Relaxed structures: Im-3m Mo(111) on Fm-3m BaF2(111)

1 cell of Mo(111) on 1 of BaF2(111), with [01-1] along [10-1]; the film is strained by −2.3% and −2.3% in the plane and +2.0% along its normal. The learned potential PET-MAD placed the film on the substrate, for up to three pairs of terminations. DFT then relaxed up to 6 Å on each side of the interface, with the rest of the substrate held and the rest of the film rigid, and the same atoms of each slab alone.

The interface (Ba6F12Mo13), relaxed in r2SCAN+rVV10:
31
Lattice="4.3524 0 0 -2.1762 3.7693 0 0 0 46.08" pbc="T T F"
F 2.177 3.768 6.972
Ba 2.173 1.251 7.797
F -0.001 2.509 8.705
F 2.177 1.258 10.441
Ba -0.005 2.512 11.351
F 0 0 12.252
F 0 2.513 14.029
Ba 0 0 14.918
F 2.176 1.256 15.806
F 0 0 17.583
Ba 2.176 1.256 18.471
F 0 2.513 19.36
F 2.176 1.256 21.137
Ba -0.002 2.512 22.029
F 2.173 3.768 22.931
F -0.009 2.508 24.683
Ba 2.165 3.764 25.591
F 2.165 1.251 26.324
Mo 2.16 1.254 28.453
Mo -0.002 2.502 29.233
Mo 2.159 3.768 30.03
Mo 2.178 1.243 31.074
Mo 0.006 2.497 31.932
Mo 2.18 3.754 32.891
Mo 2.197 1.232 33.793
Mo 0.023 2.488 34.759
Mo -2.153 3.745 35.664
Mo 2.201 1.232 36.586
Mo 0.026 2.49 37.584
Mo -2.151 3.748 38.371
Mo 2.204 1.235 39.1

The strained slab of Im-3m Mo(111) alone (Mo13), relaxed in r2SCAN+rVV10:
13
Lattice="4.3524 0 0 -2.1762 3.7693 0 0 0 24" pbc="T T F"
Mo 2.134 1.256 6.685
Mo -0.034 2.508 7.432
Mo 4.303 0.003 8.196
Mo 2.144 1.25 9.201
Mo -0.031 2.506 10.105
Mo 2.145 3.762 11.064
Mo 2.154 1.244 11.992
Mo -0.02 2.5 12.958
Mo 2.156 3.757 13.863
Mo 2.159 1.244 14.785
Mo -0.017 2.502 15.782
Mo 2.159 3.76 16.57
Mo 2.162 1.247 17.299
